Relaxed point defects in Ca3IrC3N3 (P63/m)

Each is one defect in a periodic cell, named by the atoms that it adds and removes. Nearby atoms may have rearranged, and its site needn't be the most stable one. Unless it was free, the lattice is the bulk crystal's, which may come from another functional.

One Ca vacancy (C18Ca17Ir6N18, charge -2), loosely relaxed in r2SCAN:
59
Lattice="8.5629 0 -5.0673 -4.2815 7.4157 -5.0673 4.2815 7.4157 5.0673" pbc="T T T"
Ca 6.088 5.302 -6.371
N 3.259 5.459 -6.358
C 7.44 8.438 -6.366
Ca 5.305 9.946 -6.384
C 3.583 4.27 -6.336
Ca 1.395 6.965 -6.294
N 3.065 9.227 -6.316
C 1.885 9.605 -6.337
N 6.576 7.585 -6.243
N 9.395 2.016 -3.817
Ca 6.756 2.206 -3.782
C 9.19 3.221 -3.809
Ir 0.064 4.826 -3.802
Ca 3.282 4.778 -3.783
Ir 8.546 5.012 -3.795
C -1.799 5.161 -3.79
C 6.682 5.26 -3.813
N 5.496 5.613 -3.82
C 1.152 6.362 -3.798
N 2.001 7.259 -3.806
Ca 7.129 7.92 -3.814
N 5.287 9.395 -3.805
Ca 2.465 9.567 -3.806
C 4.959 10.584 -3.817
Ca 7.563 12.162 -3.817
Ir 4.269 12.34 -3.798
C 5.429 13.822 -3.799
N 6.274 14.721 -3.801
N 2.35 0.147 -1.366
C 3.183 1.031 -1.252
Ir 4.326 2.546 -1.344
C 3.582 4.273 -1.271
Ca 6.069 5.249 -1.276
Ca 1.415 6.954 -1.296
Ca 10.07 6.971 -1.268
N 6.531 7.565 -1.27
C 7.39 8.45 -1.266
N 3.055 9.218 -1.296
N 11.589 9.259 -1.255
C 1.874 9.589 -1.276
C 10.413 9.63 -1.257
Ir 8.553 9.925 -1.262
Ca 5.249 10.06 -1.252
C -0.682 11.678 -1.259
N -0.978 12.886 -1.257
Ca 1.028 2.526 -1.237
N 3.257 5.468 -1.241
Ir 0.034 9.946 -1.223
Ca 1.792 12.713 -1.214
Ca 3.27 4.764 1.268
C 6.687 5.222 1.276
N 5.503 5.559 1.271
C 1.191 6.451 1.275
N 2.057 7.329 1.282
Ca 7.159 7.897 1.273
N 5.268 9.278 1.278
Ca 2.453 9.66 1.252
C 4.976 10.481 1.291
N 1.269 12.755 1.282

One Ca vacancy (C18Ca17Ir6N18, charge -1, atomic moments summing to 0.4 μB), loosely relaxed in r2SCAN:
59
Lattice="8.5629 0 -5.0673 -4.2815 7.4157 -5.0673 4.2815 7.4157 5.0673" pbc="T T T"
Ca 6.092 5.282 -6.373
N 3.264 5.466 -6.361
C 7.43 8.442 -6.383
C 1.875 9.61 -6.353
Ca 5.276 9.973 -6.386
C 3.582 4.276 -6.335
Ca 1.387 6.957 -6.294
N 6.582 7.581 -6.276
N 3.05 9.231 -6.317
N 9.415 2.006 -3.811
Ca 6.786 2.199 -3.796
C 9.234 3.217 -3.806
Ir 0.074 4.824 -3.799
Ca 3.292 4.798 -3.805
Ir 8.564 5.011 -3.793
C -1.788 5.142 -3.791
C 6.699 5.245 -3.819
N 5.514 5.599 -3.825
C 1.138 6.37 -3.797
N 1.973 7.283 -3.801
Ca 7.084 7.883 -3.776
N 5.276 9.382 -3.804
Ca 2.474 9.568 -3.831
C 4.968 10.577 -3.819
Ca 7.56 12.198 -3.783
Ir 4.28 12.329 -3.803
C 5.426 13.821 -3.802
N 6.267 14.724 -3.802
N 2.362 0.142 -1.335
Ir 4.32 2.554 -1.346
C 3.587 4.286 -1.286
Ca 6.093 5.24 -1.28
Ca 1.393 6.926 -1.299
Ca 10.037 6.984 -1.273
N 6.538 7.552 -1.259
C 7.388 8.447 -1.257
N 3.041 9.234 -1.302
N 11.576 9.277 -1.253
C 1.87 9.601 -1.267
C 10.398 9.641 -1.252
Ir 8.538 9.928 -1.251
C -0.671 11.717 -1.256
N -0.963 12.914 -1.268
C 3.186 1.032 -1.234
Ca 1.019 2.525 -1.229
N 3.265 5.476 -1.24
Ir 0.022 9.964 -1.227
Ca 5.261 10.08 -1.247
Ca 1.835 12.717 -1.21
Ca 3.259 4.772 1.243
C 6.699 5.189 1.278
N 5.508 5.5 1.275
C 1.185 6.467 1.267
N 2.049 7.347 1.269
Ca 7.127 7.87 1.265
N 5.26 9.274 1.283
Ca 2.459 9.666 1.29
C 4.982 10.478 1.297
N 1.276 12.709 1.279

One Ir vacancy (C18Ca18Ir5N18, charge +1), loosely relaxed in r2SCAN:
59
Lattice="8.5629 0 -5.0673 -4.2815 7.4157 -5.0673 4.2815 7.4157 5.0673" pbc="T T T"
Ca 6.04 5.241 -6.411
N 6.542 7.548 -6.352
N 3.079 9.434 -6.361
C 1.865 9.652 -6.353
C 3.599 4.249 -6.322
N 3.33 5.457 -6.294
Ca 1.48 6.959 -6.328
C 7.414 8.426 -6.346
Ca 5.345 10.124 -6.29
N 7.406 12.77 -6.347
Ca 6.89 2.14 -3.815
N 9.425 2.232 -3.804
C 6.528 4.672 -3.811
Ca 3.315 4.767 -3.8
Ir -0.006 4.94 -3.774
C -1.858 5.242 -3.817
N -3.045 5.593 -3.835
N 5.787 5.624 -3.813
C 1.181 6.396 -3.82
C 9.356 6.811 -3.816
N 2.066 7.258 -3.84
Ca 7.001 7.827 -3.816
Ca -1.56 7.9 -3.805
N 5.256 9.411 -3.789
Ca 2.474 9.603 -3.802
C 4.951 10.606 -3.778
Ca 7.57 12.174 -3.796
Ir 4.272 12.36 -3.79
C 5.455 13.814 -3.767
N 6.342 14.674 -3.776
C 3.092 0.997 -1.256
Ir 4.275 2.462 -1.257
Ca 1.014 2.626 -1.317
C 3.599 4.218 -1.276
N 3.304 5.422 -1.297
Ca 1.526 6.98 -1.349
N 6.656 7.44 -1.289
C 7.438 8.394 -1.285
N 11.609 9.269 -1.296
C 1.887 9.585 -1.252
C 10.418 9.609 -1.28
Ir 0.03 9.888 -1.273
Ir 8.561 9.909 -1.267
Ca 5.281 10.07 -1.267
C -0.724 11.614 -1.28
Ca 1.788 12.65 -1.259
N 2.187 0.154 -1.245
Ca 6.074 5.157 -1.195
Ca 9.979 6.983 -1.195
N 3.063 9.198 -1.228
N 5.276 9.412 1.235
C 1.105 3.426 1.253
Ca 3.249 4.851 1.254
C 6.697 5.231 1.3
N 5.51 5.571 1.291
N 1.982 7.014 1.252
Ca 7.093 7.881 1.271
Ca 2.494 9.561 1.268
C 4.963 10.607 1.252

One Ir vacancy (C18Ca18Ir5N18, charge +2, atomic moments summing to 0.4 μB), relaxed in r2SCAN:
59
Lattice="8.5629 0 -5.0673 -4.2815 7.4157 -5.0673 4.2815 7.4157 5.0673" pbc="T T T"
Ca 5.944 5.291 -6.463
C 7.438 8.412 -6.354
N 3.078 9.505 -6.366
C 1.861 9.687 -6.359
C 3.567 4.236 -6.326
N 3.321 5.447 -6.278
Ca 1.484 6.969 -6.325
N 6.553 7.546 -6.339
Ca 5.36 10.07 -6.323
N 7.399 12.746 -6.345
N 2.055 7.281 -3.853
Ca 6.88 2.084 -3.804
N 9.365 2.19 -3.805
C 6.322 4.59 -3.807
Ca 3.247 4.685 -3.8
Ir -0.011 4.953 -3.76
C -1.867 5.234 -3.822
N -3.064 5.558 -3.843
N 5.821 5.669 -3.82
C 1.179 6.41 -3.823
C 9.426 7.074 -3.809
Ca -1.548 7.894 -3.811
Ca 6.997 7.902 -3.821
N 5.24 9.418 -3.797
Ca 2.47 9.622 -3.818
C 4.942 10.613 -3.794
Ca 7.548 12.154 -3.81
Ir 4.267 12.364 -3.777
C 5.46 13.806 -3.751
N 6.365 14.648 -3.76
Ca 1.617 7.016 -1.395
C 3.109 0.979 -1.261
Ir 4.269 2.457 -1.285
Ca 1.012 2.556 -1.284
C 3.602 4.209 -1.284
N 3.337 5.419 -1.311
N 6.698 7.402 -1.313
C 7.459 8.369 -1.294
N 11.589 9.261 -1.291
C 1.905 9.598 -1.255
C 10.404 9.62 -1.276
Ir 0.046 9.876 -1.274
Ir 8.549 9.907 -1.287
Ca 5.276 10.078 -1.267
C -0.732 11.593 -1.276
Ca 1.755 12.659 -1.259
N 2.193 0.15 -1.241
N 3.072 9.191 -1.211
Ca 6.025 5.17 -1.135
Ca 10.051 7.01 -1.138
C 1.199 3.349 1.249
N 5.323 9.438 1.241
Ca 3.278 4.786 1.258
C 6.692 5.228 1.316
N 5.503 5.562 1.302
N 2.05 6.986 1.26
Ca 7.095 7.87 1.268
Ca 2.471 9.66 1.27
C 4.982 10.622 1.276

One C vacancy (C17Ca18Ir6N18, charge +2), loosely relaxed in r2SCAN:
59
Lattice="8.5629 0 -5.0673 -4.2815 7.4157 -5.0673 4.2815 7.4157 5.0673" pbc="T T T"
Ca 6.064 5.24 -6.36
N 3.088 9.511 -6.394
N 7.339 12.724 -6.392
N 7.313 1.953 -6.308
C 3.611 4.244 -6.337
N 3.385 5.461 -6.299
Ca 1.531 6.956 -6.324
N 6.505 7.58 -6.325
C 7.407 8.424 -6.323
C 1.872 9.666 -6.324
Ca 5.349 10.119 -6.257
Ca 6.369 2.279 -3.817
C 9.251 3.516 -3.804
Ca 3.475 4.822 -3.804
Ir 0.051 4.948 -3.796
N 6.188 5.049 -3.818
Ir 8.029 4.974 -3.816
C -1.809 5.251 -3.8
N -3.001 5.569 -3.819
C 9.484 6.208 -3.813
C 1.253 6.392 -3.819
N 2.137 7.26 -3.826
Ca -1.421 7.922 -3.801
Ca 7.065 7.981 -3.795
N 5.245 9.421 -3.795
Ca 2.533 9.597 -3.786
C 4.977 10.628 -3.769
Ca 7.594 12.233 -3.799
Ir 4.297 12.376 -3.78
C 5.451 13.861 -3.762
N 6.316 14.742 -3.794
Ca 1.558 6.986 -1.354
C 3.079 0.982 -1.281
Ir 4.276 2.437 -1.276
Ca 1.008 2.622 -1.346
C 3.59 4.185 -1.265
Ca 6.102 5.138 -1.254
N 6.598 7.445 -1.302
C 7.395 8.384 -1.27
C 1.897 9.588 -1.252
C 10.393 9.63 -1.306
Ir 0.038 9.875 -1.259
Ir 8.531 9.889 -1.274
C -0.75 11.587 -1.269
N 2.159 0.159 -1.241
N 3.276 5.38 -1.246
Ca 9.973 6.98 -1.187
N 3.073 9.203 -1.241
Ca 5.276 10.098 -1.247
Ca 1.826 12.626 -1.247
N 1.348 2.503 1.268
Ca 3.343 4.63 1.269
C 6.714 5.192 1.291
N 5.514 5.481 1.283
N 1.742 7.102 1.266
Ca 6.983 7.831 1.262
N 5.196 9.375 1.261
Ca 2.487 9.542 1.256
C 4.945 10.588 1.262

One C vacancy (C17Ca18Ir6N18, charge -2), loosely relaxed in r2SCAN:
59
Lattice="8.5629 0 -5.0673 -4.2815 7.4157 -5.0673 4.2815 7.4157 5.0673" pbc="T T T"
Ca 5.268 10.081 -6.392
C 3.626 4.288 -6.338
N 3.344 5.489 -6.345
Ca 1.482 6.96 -6.321
N 6.525 7.53 -6.335
C 7.38 8.419 -6.311
N 3.024 9.324 -6.291
C 1.827 9.613 -6.275
Ca 6.347 5.113 -6.16
N -3.018 5.556 -3.852
N 9.5 2.021 -3.796
Ca 6.52 2.483 -3.8
C 9.026 3.181 -3.797
Ir 8.465 4.946 -3.801
Ir 0.037 4.95 -3.779
Ca 3.788 4.983 -3.795
C -1.83 5.23 -3.793
N 6.113 5.179 -3.802
C 1.288 6.36 -3.794
C 9.532 6.463 -3.808
N 2.183 7.216 -3.8
Ca 6.85 7.551 -3.787
Ca -1.601 7.892 -3.794
N 5.222 9.36 -3.807
Ca 2.501 9.57 -3.777
C 4.969 10.569 -3.817
Ca 7.59 12.193 -3.805
Ir 4.304 12.339 -3.788
C 5.412 13.881 -3.803
Ca 6.341 5.106 -1.446
N 2.214 0.111 -1.284
C 3.065 1.009 -1.27
N 3.325 5.453 -1.274
Ca 9.972 6.977 -1.307
C 7.352 8.431 -1.29
N 3.051 9.297 -1.262
N 11.57 9.336 -1.311
C 1.851 9.608 -1.276
C 10.372 9.624 -1.318
Ir -0.007 9.899 -1.292
Ir 8.515 9.918 -1.274
Ca 5.281 10.138 -1.25
C -0.719 11.646 -1.298
Ca 1.842 12.611 -1.264
N -1.068 12.833 -1.269
Ir 4.248 2.472 -1.218
Ca 0.976 2.686 -1.212
C 3.624 4.257 -1.248
Ca 1.459 6.939 -1.245
N 6.531 7.506 -1.242
Ca 2.488 9.524 1.246
Ca 3.204 4.953 1.253
C 6.716 5.216 1.257
N 5.534 5.551 1.298
N 1.975 7.237 1.256
N 10.474 7.417 1.265
Ca 7.047 7.876 1.253
N 5.217 9.384 1.275
C 4.956 10.59 1.29

One C vacancy (C17Ca18Ir6N18, charge +1, atomic moments summing to 0.6 μB), loosely relaxed in r2SCAN:
59
Lattice="8.5629 0 -5.0673 -4.2815 7.4157 -5.0673 4.2815 7.4157 5.0673" pbc="T T T"
N 3.074 9.474 -6.363
N 7.364 12.723 -6.363
C 3.615 4.254 -6.335
Ca 6.104 5.217 -6.332
N 3.395 5.472 -6.311
Ca 1.541 6.967 -6.33
N 6.483 7.571 -6.333
C 7.394 8.408 -6.303
C 1.859 9.656 -6.316
Ca 5.337 10.107 -6.283
Ca 6.434 2.373 -3.816
C 9.174 3.381 -3.81
Ca 3.608 4.904 -3.803
Ir 0.054 4.955 -3.78
Ir 8.176 4.981 -3.817
N 6.234 5.135 -3.807
C -1.809 5.246 -3.804
N -3.004 5.555 -3.824
C 9.509 6.312 -3.81
C 1.279 6.38 -3.816
N 2.173 7.239 -3.821
Ca 6.868 7.772 -3.794
Ca -1.432 7.929 -3.793
N 5.212 9.426 -3.8
Ca 2.511 9.597 -3.78
C 4.951 10.634 -3.782
Ca 7.585 12.209 -3.799
Ir 4.288 12.393 -3.784
C 5.443 13.886 -3.773
C 3.072 0.985 -1.278
Ir 4.268 2.441 -1.279
Ca 0.998 2.627 -1.317
C 3.595 4.195 -1.267
Ca 6.12 5.148 -1.275
N 3.296 5.396 -1.26
Ca 1.53 6.962 -1.321
N 6.548 7.48 -1.278
C 7.37 8.403 -1.29
N 11.583 9.343 -1.269
C 1.89 9.58 -1.254
C 10.383 9.626 -1.315
Ir 0.03 9.858 -1.255
Ir 8.524 9.896 -1.278
Ca 5.275 10.115 -1.251
C -0.743 11.574 -1.271
Ca 1.801 12.63 -1.255
N 2.158 0.157 -1.244
Ca 9.992 6.985 -1.219
N 3.073 9.219 -1.249
N 1.311 2.38 1.274
Ca 3.253 4.707 1.265
C 6.698 5.208 1.287
N 5.495 5.478 1.284
N 1.895 7.093 1.272
N 10.573 7.366 1.269
Ca 7.019 7.866 1.253
N 5.204 9.385 1.263
Ca 2.498 9.494 1.251
C 4.949 10.594 1.27

One C vacancy (C17Ca18Ir6N18, charge -1, atomic moments summing to 0.5 μB), loosely relaxed in r2SCAN:
59
Lattice="8.5629 0 -5.0673 -4.2815 7.4157 -5.0673 4.2815 7.4157 5.0673" pbc="T T T"
Ca 5.283 10.083 -6.351
C 3.627 4.285 -6.332
N 3.382 5.496 -6.328
Ca 1.516 6.97 -6.324
N 6.512 7.53 -6.335
C 7.381 8.407 -6.312
N 3.025 9.385 -6.303
C 1.82 9.636 -6.28
N 7.468 12.807 -6.341
Ca 6.259 5.139 -6.221
N 9.544 2.077 -3.785
Ca 6.49 2.481 -3.803
C 9.032 3.205 -3.795
Ir 0.048 4.951 -3.792
Ca 3.783 4.98 -3.798
Ir 8.402 4.954 -3.836
N 6.194 5.14 -3.794
C -1.816 5.228 -3.797
N -3.009 5.54 -3.837
C 1.301 6.356 -3.802
C 9.524 6.439 -3.808
N 2.191 7.218 -3.805
Ca 6.839 7.601 -3.793
Ca -1.567 7.901 -3.794
N 5.21 9.369 -3.807
Ca 2.499 9.579 -3.775
C 4.964 10.579 -3.805
Ca 7.59 12.181 -3.801
Ir 4.307 12.352 -3.786
C 5.424 13.885 -3.79
Ca 6.266 5.118 -1.376
N 2.196 0.121 -1.271
C 3.061 1.004 -1.264
C 3.614 4.25 -1.253
N 3.337 5.454 -1.279
Ca 1.485 6.944 -1.277
Ca 9.985 6.983 -1.273
N 6.542 7.492 -1.252
C 7.359 8.42 -1.292
N 3.049 9.276 -1.252
N 11.572 9.351 -1.308
C 1.854 9.602 -1.267
C 10.372 9.633 -1.321
Ir -0.006 9.883 -1.29
Ir 8.513 9.913 -1.283
Ca 5.279 10.121 -1.252
C -0.73 11.625 -1.294
Ca 1.816 12.617 -1.266
Ir 4.238 2.47 -1.245
Ca 0.985 2.677 -1.244
Ca 2.486 9.511 1.246
Ca 3.218 4.913 1.255
C 6.72 5.217 1.267
N 5.53 5.531 1.287
N 1.965 7.194 1.263
N 10.487 7.421 1.267
Ca 7.052 7.876 1.256
N 5.215 9.383 1.275
C 4.958 10.59 1.286

One N vacancy (C18Ca18Ir6N17, charge +1), loosely relaxed in r2SCAN:
59
Lattice="8.5629 0 -5.0673 -4.2815 7.4157 -5.0673 4.2815 7.4157 5.0673" pbc="T T T"
Ca 6.137 5.212 -6.386
N 6.483 7.569 -6.356
N 3.079 9.375 -6.351
N 7.442 12.76 -6.363
C 3.639 4.245 -6.332
N 3.39 5.456 -6.313
Ca 1.551 6.959 -6.326
C 7.388 8.409 -6.333
C 1.876 9.63 -6.312
Ca 5.316 10.087 -6.297
Ca 6.536 2.274 -3.807
C 9.271 3.385 -3.806
Ir 0.061 4.946 -3.8
Ca 3.515 4.851 -3.801
Ir 8.193 4.967 -3.816
C 6.366 5.141 -3.806
C -1.801 5.229 -3.829
N -2.996 5.542 -3.843
C 9.616 6.254 -3.806
C 1.27 6.385 -3.811
N 2.16 7.245 -3.808
Ca -1.445 7.897 -3.81
Ca 7.024 7.886 -3.797
N 5.257 9.418 -3.8
Ca 2.525 9.588 -3.78
C 4.975 10.621 -3.786
Ca 7.598 12.205 -3.798
Ir 4.297 12.373 -3.781
C 5.461 13.852 -3.775
N 6.328 14.731 -3.798
N 2.206 0.154 -1.254
C 3.103 1.003 -1.276
Ir 4.291 2.463 -1.274
Ca 1.008 2.641 -1.313
C 3.618 4.219 -1.265
N 3.314 5.417 -1.254
Ca 1.523 6.955 -1.313
N 6.542 7.515 -1.261
C 7.388 8.413 -1.266
N 11.613 9.306 -1.27
C 1.882 9.583 -1.255
C 10.418 9.607 -1.303
Ir 0.021 9.862 -1.272
Ir 8.56 9.89 -1.269
Ca 5.284 10.083 -1.252
C -0.725 11.59 -1.268
Ca 1.79 12.642 -1.258
Ca 6.148 5.176 -1.224
Ca 10.01 6.961 -1.223
N 3.067 9.228 -1.244
N 1.19 2.266 1.265
Ca 3.311 4.675 1.269
C 6.713 5.208 1.305
N 5.514 5.504 1.303
N 1.863 7.17 1.272
Ca 7.045 7.863 1.268
N 5.234 9.382 1.269
Ca 2.502 9.544 1.253
C 4.974 10.59 1.266

One N vacancy (C18Ca18Ir6N17, charge -1), loosely relaxed in r2SCAN:
59
Lattice="8.5629 0 -5.0673 -4.2815 7.4157 -5.0673 4.2815 7.4157 5.0673" pbc="T T T"
N 6.503 7.539 -6.37
Ca 5.29 10.06 -6.361
C 3.633 4.262 -6.339
Ca 6.187 5.17 -6.312
N 3.406 5.48 -6.325
Ca 1.544 6.963 -6.326
C 7.389 8.398 -6.342
N 3.034 9.373 -6.302
C 1.828 9.626 -6.288
N 9.52 2.043 -3.792
Ca 6.665 2.408 -3.801
C 9.144 3.234 -3.799
Ir 0.074 4.945 -3.793
Ca 3.732 4.91 -3.795
Ir 8.421 4.944 -3.819
C 6.435 5.12 -3.797
C -1.79 5.213 -3.82
N -2.99 5.51 -3.84
C 1.315 6.359 -3.8
C 9.529 6.477 -3.806
N 2.201 7.224 -3.799
Ca 7.002 7.714 -3.799
Ca -1.58 7.888 -3.807
N 5.244 9.375 -3.811
Ca 2.511 9.58 -3.781
C 4.983 10.582 -3.805
Ca 7.604 12.176 -3.81
Ir 4.308 12.346 -3.786
C 5.448 13.862 -3.793
N 2.195 0.114 -1.27
C 3.071 0.986 -1.261
Ca 6.178 5.155 -1.293
N 3.355 5.439 -1.283
Ca 1.515 6.943 -1.268
Ca 10.02 6.979 -1.274
C 7.367 8.405 -1.271
N 3.059 9.268 -1.254
N 11.586 9.343 -1.303
C 1.864 9.594 -1.266
C 10.385 9.623 -1.314
Ir 0.006 9.874 -1.265
Ir 8.523 9.898 -1.31
C -0.723 11.611 -1.296
Ca 1.801 12.614 -1.265
N -1.074 12.798 -1.27
Ir 4.245 2.455 -1.217
Ca 0.997 2.67 -1.245
C 3.614 4.227 -1.245
N 6.518 7.51 -1.219
Ca 5.291 10.099 -1.25
Ca 3.2 4.949 1.26
C 6.723 5.213 1.286
N 5.529 5.52 1.292
N 2.007 7.198 1.266
N 10.535 7.376 1.264
Ca 7.078 7.876 1.27
N 5.239 9.378 1.281
Ca 2.52 9.51 1.251
C 4.987 10.584 1.283

One N vacancy (C18Ca18Ir6N17, charge -2, atomic moments summing to 0.6 μB), loosely relaxed in r2SCAN:
59
Lattice="8.5629 0 -5.0673 -4.2815 7.4157 -5.0673 4.2815 7.4157 5.0673" pbc="T T T"
N 6.514 7.542 -6.379
Ca 5.297 10.075 -6.388
C 3.635 4.279 -6.343
Ca 6.304 5.131 -6.261
N 3.378 5.488 -6.342
Ca 1.503 6.947 -6.315
C 7.393 8.405 -6.337
N 3.037 9.393 -6.294
C 1.826 9.618 -6.275
N 7.476 12.801 -6.333
N -3.001 5.532 -3.859
N 9.488 2.019 -3.793
Ca 6.651 2.439 -3.804
C 9.106 3.216 -3.799
Ir 0.058 4.947 -3.799
Ir 8.456 4.95 -3.805
Ca 3.833 4.955 -3.795
C 6.339 5.123 -3.799
C -1.805 5.224 -3.815
C 1.321 6.346 -3.792
C 9.538 6.479 -3.813
N 2.211 7.204 -3.797
Ca 6.964 7.662 -3.794
Ca -1.615 7.888 -3.805
N 5.231 9.363 -3.816
Ca 2.533 9.553 -3.775
C 4.987 10.574 -3.811
Ca 7.603 12.175 -3.804
Ir 4.313 12.34 -3.794
C 5.437 13.869 -3.792
N 2.176 0.109 -1.274
C 3.051 0.985 -1.255
Ca 6.301 5.099 -1.344
N 3.357 5.429 -1.278
Ca 1.506 6.931 -1.25
Ca 9.986 6.977 -1.305
C 7.362 8.412 -1.269
N 3.071 9.274 -1.26
N 11.58 9.358 -1.311
C 1.873 9.595 -1.269
C 10.377 9.625 -1.319
Ir 0.014 9.882 -1.288
Ir 8.516 9.907 -1.303
C -0.723 11.618 -1.294
Ca 1.819 12.604 -1.265
Ir 4.242 2.439 -1.221
Ca 0.991 2.687 -1.216
C 3.635 4.226 -1.238
N 6.547 7.489 -1.201
Ca 5.295 10.132 -1.25
Ca 2.513 9.508 1.248
Ca 3.202 4.965 1.257
C 6.726 5.212 1.286
N 5.539 5.537 1.312
N 2.013 7.22 1.257
N 10.509 7.394 1.263
Ca 7.061 7.87 1.274
N 5.232 9.382 1.282
C 4.98 10.59 1.29

One interstitial Ca atom (C18Ca19Ir6N18, charge +2), loosely relaxed in r2SCAN:
61
Lattice="8.5629 0 -5.0673 -4.2815 7.4157 -5.0673 4.2815 7.4157 5.0673" pbc="T T T"
C 3.649 4.142 -6.279
N 3.275 5.317 -6.289
Ca 6.052 5.298 -6.345
Ca 1.557 6.943 -6.342
N 6.598 7.599 -6.284
C 7.431 8.508 -6.279
N 2.973 9.319 -6.283
C 1.771 9.595 -6.278
Ca 5.235 10.013 -6.345
N 9.507 1.86 -3.822
C 9.195 3.06 -3.806
Ca 3.235 4.8 -3.795
Ir 8.557 4.831 -3.8
Ir -0.099 5.011 -3.824
C 6.702 5.154 -3.796
C -1.95 5.347 -3.807
N 5.509 5.475 -3.794
N -3.143 5.681 -3.825
C 1.115 6.449 -3.791
N 1.988 7.323 -3.787
Ca 7.072 7.813 -3.796
N 5.359 9.454 -3.792
Ca 2.545 9.626 -3.794
C 5.031 10.645 -3.796
Ir 4.383 12.413 -3.802
C 5.605 13.842 -3.807
N 6.489 14.711 -3.829
Ca 6.453 2.346 -3.746
Ca -1.19 8.075 -3.746
Ca 7.593 11.824 -3.749
C 2.963 0.992 -1.262
Ir 4.184 2.423 -1.272
Ca 0.974 3.013 -1.321
C 3.538 4.191 -1.274
Ca 6.024 5.207 -1.277
N 3.211 5.382 -1.277
Ca 9.757 6.76 -1.323
Ca 1.492 7.018 -1.274
N 6.581 7.511 -1.281
C 7.453 8.385 -1.276
N 3.059 9.36 -1.274
C 10.517 9.487 -1.26
C 1.866 9.68 -1.272
Ir 8.666 9.823 -1.273
Ir 0.012 10.006 -1.271
Ca 5.333 10.033 -1.273
C -0.627 11.775 -1.264
Ca 2.112 12.49 -1.322
N 2.08 0.123 -1.24
N 11.71 9.153 -1.242
N -0.941 12.974 -1.246
Ca 0.002 0.001 -0.002
C 6.797 5.241 1.208
N 5.595 5.517 1.213
C 1.137 6.328 1.21
N 1.97 7.238 1.215
N 5.293 9.517 1.222
C 4.918 10.692 1.213
Ca 3.332 4.819 1.273
Ca 7.014 7.896 1.273
Ca 2.519 9.538 1.277

One interstitial Ir atom (C18Ca18Ir7N18, charge +1), loosely relaxed in r2SCAN:
61
Lattice="8.5629 0 -5.0673 -4.2815 7.4157 -5.0673 4.2815 7.4157 5.0673" pbc="T T T"
N 7.061 12.351 -6.482
Ca 6.059 5.355 -6.351
C 3.672 4.064 -6.332
N 3.105 5.162 -6.338
Ca 1.395 6.792 -6.317
N 6.461 7.702 -6.297
C 7.454 8.434 -6.266
N 3.054 9.396 -6.277
C 1.82 9.492 -6.302
Ca 5.333 10.176 -6.291
N 6.822 14.521 -3.993
Ir 8.364 5.057 -3.874
C -2.069 5.517 -3.899
N -3.233 5.992 -3.922
C 5.754 13.892 -3.878
Ca 3.178 4.688 -3.817
Ir -0.243 5.039 -3.798
C 6.502 5.317 -3.816
N 5.309 5.636 -3.773
C 1.066 6.4 -3.761
N 2.019 7.18 -3.804
Ca 7.029 7.931 -3.805
Ca 2.614 9.527 -3.779
N 5.398 9.666 -3.781
C 5.015 10.845 -3.752
Ca 7.603 12.004 -3.849
Ca 6.786 2.24 -3.722
C 9.332 3.46 -3.743
Ca -1.364 8.067 -3.713
Ir 4.355 12.6 -3.743
Ca 9.928 6.764 -1.355
Ir 4.21 2.238 -1.312
C 3.551 3.992 -1.318
N 3.173 5.173 -1.289
Ca 5.955 5.311 -1.289
Ca 1.542 6.911 -1.268
N 6.553 7.657 -1.27
C 7.504 8.438 -1.312
N 3.263 9.199 -1.297
C 2.07 9.518 -1.255
Ca 5.39 10.15 -1.256
C -0.766 11.375 -1.327
Ca 1.785 12.591 -1.349
C 2.813 0.942 -1.194
Ca 0.962 2.828 -1.225
N 11.801 8.839 -1.15
C 10.638 9.316 -1.174
Ir 0.206 9.778 -1.201
Ir 8.812 9.798 -1.245
N 1.746 0.311 -1.079
Ir 0.004 0.002 -0.001
Ca 3.236 4.66 1.225
C 6.746 5.342 1.23
N 5.512 5.439 1.206
C 1.114 6.401 1.195
N 2.108 7.132 1.227
Ca 7.171 8.039 1.246
Ca 2.507 9.481 1.28
N 5.458 9.672 1.264
C 4.896 10.772 1.257
N 1.498 2.478 1.413

One interstitial Ir atom (C18Ca18Ir7N18, charge +3), loosely relaxed in r2SCAN:
61
Lattice="8.5629 0 -5.0673 -4.2815 7.4157 -5.0673 4.2815 7.4157 5.0673" pbc="T T T"
N 2.54 7.183 -8.864
Ca 5.173 9.996 -6.353
Ca 6.081 5.358 -6.347
Ca 1.602 6.891 -6.345
C 3.732 4.061 -6.226
N 3.312 5.224 -6.241
N 6.671 7.671 -6.244
C 7.468 8.616 -6.229
N 2.864 9.403 -6.241
C 1.643 9.592 -6.231
C 9.051 2.87 -3.873
C -2.039 5.559 -3.867
C 5.842 13.818 -3.861
N 9.212 1.628 -3.797
Ir 8.566 4.691 -3.833
Ca 3.248 4.818 -3.783
Ir -0.214 5.076 -3.846
C 6.73 5.113 -3.784
N 5.563 5.511 -3.791
N -3.198 6.036 -3.8
C 1.065 6.458 -3.777
N 1.989 7.276 -3.79
Ca 7.064 7.82 -3.785
N 5.299 9.463 -3.794
Ca 2.536 9.632 -3.781
C 5.058 10.672 -3.778
Ir 4.513 12.476 -3.835
Ca 6.512 2.204 -3.702
Ca -1.358 8.094 -3.707
Ca 7.697 11.95 -3.693
Ca 0.872 2.885 -1.377
Ca 9.929 6.739 -1.364
Ca 2.054 12.635 -1.366
N 1.751 0.237 -1.272
C 3.511 4.162 -1.291
Ca 6.034 5.198 -1.294
N 3.271 5.372 -1.275
Ca 1.503 7.012 -1.285
N 6.578 7.558 -1.277
C 7.502 8.376 -1.289
N 11.764 8.805 -1.267
N 3.006 9.325 -1.279
C 1.839 9.723 -1.285
Ca 5.321 10.019 -1.288
N -0.646 13.203 -1.269
C 2.731 1.019 -1.207
Ir 4.054 2.36 -1.232
C 10.605 9.282 -1.199
Ir 8.779 9.755 -1.236
Ir 0.004 10.141 -1.247
C -0.485 11.96 -1.193
C 6.922 5.242 1.161
N 5.7 5.431 1.17
C 1.099 6.221 1.159
N 1.896 7.166 1.173
N 5.257 9.61 1.17
C 4.838 10.774 1.155
Ca 3.388 4.839 1.285
Ca 6.969 7.944 1.28
Ca 2.487 9.477 1.279
Ir 4.284 7.418 5.06
